Relaxed point defects in Sr2CaMoO6 (P21/c)

Each is one defect in a periodic cell, named by the atoms that it adds and removes. Nearby atoms may have rearranged, and its site needn't be the most stable one. Unless it was free, the lattice is the bulk crystal's, which may come from another functional.

Mo in place of one O atom (Ca8Mo9O47Sr16, charge +3, atomic moments summing to 0.9 μB), loosely relaxed in r2SCAN:
80
Lattice="-11.4985 0 -0.0012 -5.7213 5.8695 8.1758 5.7213 5.8695 -8.1758" pbc="T T T"
Sr 2.833 5.657 -6.134
Sr -2.903 5.581 -5.961
O -6.191 6.047 -5.974
O -0.502 6.185 -5.853
O 0.99 4.319 -4.569
O -4.681 4.331 -4.447
O -4.135 6.944 -4.358
O 1.54 6.977 -4.284
Mo -5.716 5.901 -4.168
Mo 0.006 5.845 -4.095
Ca 2.787 3.046 -3.99
Ca -2.804 8.751 -4.027
O -7.301 4.841 -3.891
O -6.729 7.611 -3.922
O -1.541 4.732 -3.773
O -0.998 7.274 -3.345
Sr -8.238 6.57 -2.385
O -5.478 5.865 -2.269
Sr -0.305 2.991 -2.154
Sr -5.647 9.087 -2.161
Sr -5.75 3.198 -2.077
O 0.712 5.27 -2.092
Sr -2.953 6.08 -2.038
Sr -0.104 9.131 -1.962
O -3.261 2.743 -1.895
O -9.302 2.772 -1.769
O -3.278 8.678 -1.837
O -9.118 8.783 -1.846
Mo -9.335 4.602 -0.844
O -7.088 1.726 -0.559
O -7.451 4.356 -0.431
O -1.833 4.506 -0.401
O -7.098 7.856 -0.429
O -1.893 10.448 -0.266
O -7.711 10.607 -0.263
O -1.347 1.832 -0.217
O -1.326 7.837 -0.194
Mo -8.525 9.034 -0.073
Ca -5.718 0.039 0.016
Mo -2.89 2.953 -0.024
Ca -5.802 5.901 -0.025
Ca -0.233 5.997 -0.025
O -9.446 6.301 0.046
Mo -2.935 8.849 0.035
Ca -11.491 11.717 0.02
Mo -8.506 2.625 0.225
O -4.444 4.065 0.156
O -3.957 7.23 0.327
O -10.272 9.623 0.331
O -4.52 9.893 0.273
O -3.97 1.405 0.396
O -9.711 1.278 0.618
O -2.534 3.182 1.845
O -8.228 8.793 1.764
O -2.585 8.95 1.912
Sr -5.519 2.804 2.03
O -8.022 3.007 1.958
Sr -5.637 8.476 2.032
Sr -11.572 2.761 2.072
Sr -2.958 5.719 2.057
O -6.126 5.923 2.208
O -11.95 5.99 2.209
Sr -11.65 8.604 2.168
Sr -8.596 5.663 2.3
O -10.38 4.328 3.731
O -4.655 4.331 3.767
O -10.024 7.041 3.76
O -4.246 7.033 3.818
Ca -2.861 3.05 4.049
Ca -8.648 8.785 4.043
Mo -11.5 5.894 4.083
Mo -5.734 5.857 4.098
O -6.925 7.351 4.294
O -13.027 4.801 4.393
O -12.594 7.472 4.42
O -7.234 4.712 4.462
O -11.046 5.74 5.937
O -5.313 5.825 5.968
Sr -14.324 6.202 5.965
Sr -8.58 6.08 6.141

Mo in place of one O atom (Ca8Mo9O47Sr16, charge +5, atomic moments summing to 0.8 μB), loosely relaxed in r2SCAN:
80
Lattice="-11.4985 0 -0.0012 -5.7213 5.8695 8.1758 5.7213 5.8695 -8.1758" pbc="T T T"
Ca -5.788 5.882 -8.134
Sr 2.878 5.666 -6.139
Sr -2.994 5.423 -5.961
O -6.153 6.111 -5.967
O -0.654 6.347 -5.92
O 0.952 4.384 -4.616
O -4.683 4.32 -4.42
O -4.084 6.921 -4.369
Mo -0.069 5.905 -4.263
O 1.503 6.956 -4.312
Mo -5.687 5.918 -4.18
Ca -2.763 8.731 -4.103
Ca 2.757 3.079 -3.961
O -7.284 4.834 -3.944
O -6.726 7.621 -3.924
O -1.526 4.739 -3.818
O -0.948 7.222 -3.251
Sr -8.177 6.528 -2.4
O -5.485 5.926 -2.298
Sr -0.368 2.899 -2.227
Sr -5.666 3.146 -2.181
Sr -5.599 9.075 -2.151
Sr -2.969 6.088 -2.054
O 0.828 5.08 -1.974
O -3.14 2.676 -1.915
O -3.177 8.741 -1.864
Sr -0.157 9.172 -1.921
O -9.218 8.65 -1.774
O -9.385 2.715 -1.566
O -7.497 4.477 -0.791
Mo -9.343 4.6 -0.762
O -7.047 1.749 -0.57
O -1.885 4.549 -0.368
O -7.14 7.807 -0.434
O -7.671 10.592 -0.338
O -1.891 10.475 -0.192
O -1.271 1.939 -0.112
Ca -5.795 5.88 -0.058
O -1.291 7.896 -0.121
Mo -8.513 9.047 -0.087
Ca -5.689 0.036 0.01
Mo -2.888 2.954 -0.037
O -4.499 4.005 0.003
Ca -0.289 6.019 -0.034
Mo -2.938 8.852 0.036
Mo -8.476 2.463 0.247
O -3.945 7.224 0.241
O -4.534 9.876 0.227
O -9.519 6.067 0.291
O -3.925 1.383 0.372
O -10.218 9.713 0.386
O -9.679 1.254 0.735
O -8.214 8.747 1.741
O -7.958 3.233 1.806
O -2.686 3.231 1.87
O -2.679 8.923 1.933
Sr -5.411 2.951 2.035
Sr -5.611 8.442 2.008
Sr -11.676 2.88 2.133
Sr -2.966 5.784 2.069
O -5.964 5.803 2.199
O -11.975 5.924 2.208
Sr -11.7 8.626 2.176
Sr -8.491 5.8 2.469
O -10.305 4.376 3.743
O -10.113 7.122 3.758
O -4.587 4.363 3.948
O -4.279 7.1 3.874
Ca -8.648 8.784 4.028
Ca -2.87 3.006 4.1
Mo -11.504 5.885 4.074
Mo -5.71 5.853 4.122
O -6.985 7.292 4.154
O -12.98 4.718 4.406
O -7.198 4.682 4.449
O -12.69 7.42 4.409
O -11.064 5.769 5.932
Sr -14.334 6.124 5.878
O -5.388 5.949 5.998
Sr -8.605 5.994 6.164

Mo in place of one Sr atom (Ca8Mo9O48Sr15, charge +4), loosely relaxed in r2SCAN:
80
Lattice="-11.4985 0 -0.0012 -5.7213 5.8695 8.1758 5.7213 5.8695 -8.1758" pbc="T T T"
Ca 5.663 5.881 -8.102
Sr 2.739 5.692 -6.267
Sr -3.095 5.413 -6.12
O -0.8 6.156 -6.038
O -6.405 6.175 -5.748
O 1.301 7.053 -4.699
O -4.946 4.266 -4.498
O 0.95 4.426 -4.461
Mo -0.141 5.933 -4.384
O -4.267 6.993 -4.381
Ca 2.802 8.702 -4.08
Ca -2.798 8.771 -4.105
Ca -8.676 3.05 -3.996
Mo -5.681 5.918 -4.043
O -1.554 4.777 -3.764
O -0.983 7.262 -3.367
O -7.531 4.948 -3.343
O -7.024 7.29 -3.327
O -5.232 5.672 -2.242
Sr -0.112 3.028 -2.109
Sr -5.709 3.062 -2.11
O -9.828 5.782 -2.055
Mo -8.129 6.159 -1.964
Sr -5.777 9.093 -2.011
Sr -0.108 9.137 -1.975
O -3.229 2.79 -1.936
Sr -2.797 6.067 -1.909
O -9.136 8.25 -1.851
O -3.284 8.655 -1.845
O -9.129 2.633 -1.749
O -7.684 4.926 -0.715
O -7.216 7.43 -0.621
O -7.643 10.261 -0.527
O -1.64 4.436 -0.426
O -1.313 1.815 -0.255
O -7.026 2.059 -0.291
O -1.831 10.402 -0.317
O -1.327 7.708 -0.219
Mo -2.841 2.939 -0.062
Ca -11.342 5.872 -0.127
Ca -5.673 5.884 0.014
Mo -8.724 8.756 -0.022
Mo -2.894 8.829 0.007
Mo -8.747 2.748 0.077
O -3.994 1.414 0.241
O -4.321 4.123 0.157
O -10.084 4.014 0.341
O -10.188 9.875 0.265
O -4.468 9.939 0.27
O -3.94 7.267 0.4
O -9.673 1.286 0.587
O -9.722 7.294 0.588
O -7.974 8.885 1.718
O -2.539 3.087 1.83
O -8.048 3.235 1.786
Sr -5.589 2.909 1.901
O -2.522 9.037 1.903
Sr -11.592 2.969 2.032
Sr -11.6 8.404 1.993
Sr -8.621 5.655 2.107
Sr -2.877 5.664 2.091
Sr -5.539 8.481 2.08
O -11.869 5.827 2.153
O -6.103 5.876 2.236
O -10.333 4.292 3.798
O -9.994 6.992 3.752
O -4.221 7.04 3.827
O -4.596 4.339 3.88
Mo -11.475 5.829 4.041
Ca -8.604 8.77 4.007
Mo -5.732 5.857 4.121
O -12.976 4.636 4.32
O -12.624 7.383 4.295
O -6.856 7.403 4.351
O -7.228 4.719 4.459
O -11.124 5.795 5.919
Sr -14.322 6.04 5.905
O -5.32 5.847 6.009
Sr -8.613 6.065 6.107
Ca -11.574 5.906 8.11

Mo in place of one Sr atom (Ca8Mo9O48Sr15, charge +3, atomic moments summing to 0.9 μB), loosely relaxed in r2SCAN:
80
Lattice="-11.4985 0 -0.0012 -5.7213 5.8695 8.1758 5.7213 5.8695 -8.1758" pbc="T T T"
Sr 2.786 5.687 -6.201
Sr -3.108 5.476 -6.131
O -0.775 6.076 -6.021
O -6.318 6.149 -5.815
O 1.293 7.053 -4.688
O -4.814 4.268 -4.463
O 0.997 4.422 -4.431
Mo -0.129 5.914 -4.364
O -4.27 6.998 -4.351
Mo -5.694 5.86 -4.081
Ca -2.812 8.77 -4.117
Ca -8.669 2.958 -4.019
Ca 2.747 8.708 -4.045
O -1.468 4.75 -3.633
O -7.362 4.756 -3.478
O -7.133 7.195 -3.424
O -1.005 7.267 -3.395
O -5.339 5.796 -2.209
Sr -5.779 3.094 -2.067
Sr -0.081 3.054 -2.091
O -9.713 5.934 -2.05
Mo -7.994 5.982 -2.027
Sr -5.798 8.991 -2.039
Sr -0.222 9.167 -1.972
O -3.284 2.824 -1.9
Sr -2.854 6.073 -1.904
O -9.126 2.578 -1.792
O -3.277 8.666 -1.833
O -9.285 8.944 -1.822
O -7.524 4.644 -0.724
O -7.368 7.375 -0.727
O -1.66 4.462 -0.388
O -7.498 10.236 -0.416
O -1.321 1.836 -0.293
O -7.045 1.921 -0.292
O -1.839 10.413 -0.315
O -1.343 7.698 -0.207
Ca -11.349 5.897 -0.146
Ca -0.054 0.033 0.043
Mo -8.7 2.785 0.02
Mo -2.848 2.95 -0.045
Mo -8.781 8.833 -0.043
Mo -2.903 8.828 0.035
Ca -5.73 5.894 0.063
O -4.327 4.152 0.207
O -3.978 1.411 0.277
O -10.064 4.052 0.279
O -4.437 9.935 0.338
O -3.973 7.278 0.408
O -10.192 9.975 0.446
O -9.762 7.358 0.518
O -9.707 1.36 0.561
O -2.523 3.064 1.844
O -8.047 3.221 1.771
O -8.045 8.941 1.773
Sr -5.611 2.847 1.871
O -2.465 9.019 1.908
Sr -11.56 2.948 1.983
Sr -11.548 8.425 2.029
Sr -2.848 5.65 2.073
Sr -8.688 5.65 2.053
O -11.83 5.84 2.145
Sr -5.625 8.533 2.092
O -6.235 6.012 2.24
O -10.338 4.26 3.745
O -4.651 4.356 3.722
O -9.974 6.97 3.785
O -4.229 7.009 3.774
Ca -8.59 8.78 4.028
Mo -11.462 5.802 4.053
Mo -5.745 5.864 4.088
O -12.967 4.606 4.311
O -12.61 7.329 4.329
O -7.252 4.732 4.441
O -6.839 7.429 4.424
O -11.073 5.69 5.912
O -5.316 5.805 5.974
Sr -14.326 5.909 5.973
Sr -8.589 6.098 6.097
Ca -11.518 5.863 8.115

Mo in place of one Ca atom (Ca7Mo9O48Sr16, charge +4), loosely relaxed in r2SCAN:
80
Lattice="-11.4985 0 -0.0012 -5.7213 5.8695 8.1758 5.7213 5.8695 -8.1758" pbc="T T T"
Mo -5.772 5.868 -8.168
Sr -2.988 5.674 -6.208
O -6.08 5.973 -6.229
Sr 2.914 5.673 -6.149
O -0.472 5.921 -5.964
O -4.68 4.327 -4.528
O 1.12 4.321 -4.44
O -4.242 6.984 -4.419
O 1.524 6.966 -4.399
Mo -0.007 5.829 -4.105
Ca -8.644 8.797 -4.071
Mo -5.676 5.829 -3.984
O -7.241 4.766 -3.872
O -1.521 4.697 -3.819
O -6.808 7.368 -3.805
O -1.073 7.416 -3.772
O -5.2 5.645 -2.228
O 0.375 5.693 -2.235
Sr -8.68 6.071 -2.227
Sr -5.714 9.11 -2.186
Sr -5.726 2.974 -2.07
Sr -2.672 6.073 -2.118
Sr -0.112 9.101 -2.044
O -9.134 2.739 -1.855
Sr -0.101 3.076 -1.946
O -3.209 2.748 -1.812
O -9.14 8.715 -1.835
O -3.212 8.724 -1.796
O -7.544 4.495 -0.492
O -7.014 7.692 -0.403
O -7.59 10.353 -0.384
O -7.213 1.749 -0.318
O -1.801 4.43 -0.311
O -1.312 7.764 -0.275
O -1.213 1.601 -0.186
O -1.523 10.619 -0.212
Mo -8.575 3.044 -0.092
Mo -8.469 8.715 -0.083
Ca -5.74 5.824 -0.022
Ca -0.005 5.876 -0.012
Ca -5.752 11.716 -0.009
Mo -2.955 2.951 0.064
Mo -2.95 8.638 0.086
O -10.355 10.238 0.245
O -9.995 1.219 0.261
O -3.929 1.348 0.35
O -10.157 4.016 0.283
O -9.702 7.325 0.329
O -4.325 9.912 0.297
O -4.458 3.978 0.354
O -3.933 7.16 0.433
O -8.239 3.009 1.785
O -8.264 8.991 1.777
O -2.395 8.969 1.839
O -2.414 3.026 1.87
Sr -11.425 2.668 2.033
Sr -11.416 8.641 1.951
Sr -5.728 2.585 2.13
Sr -8.872 5.615 2.075
Sr -5.76 8.776 2.109
Sr -2.803 5.592 2.184
O -11.863 6.019 2.227
O -6.329 6.035 2.174
O -10.408 4.307 3.764
O -4.705 4.362 3.823
O -4.265 6.945 3.807
O -9.97 7.02 3.8
Mo -5.838 5.902 3.908
Ca -8.594 2.933 4.075
Mo -11.487 5.901 4.103
Ca -8.613 8.799 4.072
Ca -2.862 8.787 4.084
O -13.016 4.756 4.389
O -7.236 4.766 4.461
O -12.598 7.408 4.452
O -6.799 7.412 4.469
O -11.012 5.773 5.952
Sr -14.403 6.056 6.127
Sr -8.506 6.082 6.203
O -5.421 5.849 6.304
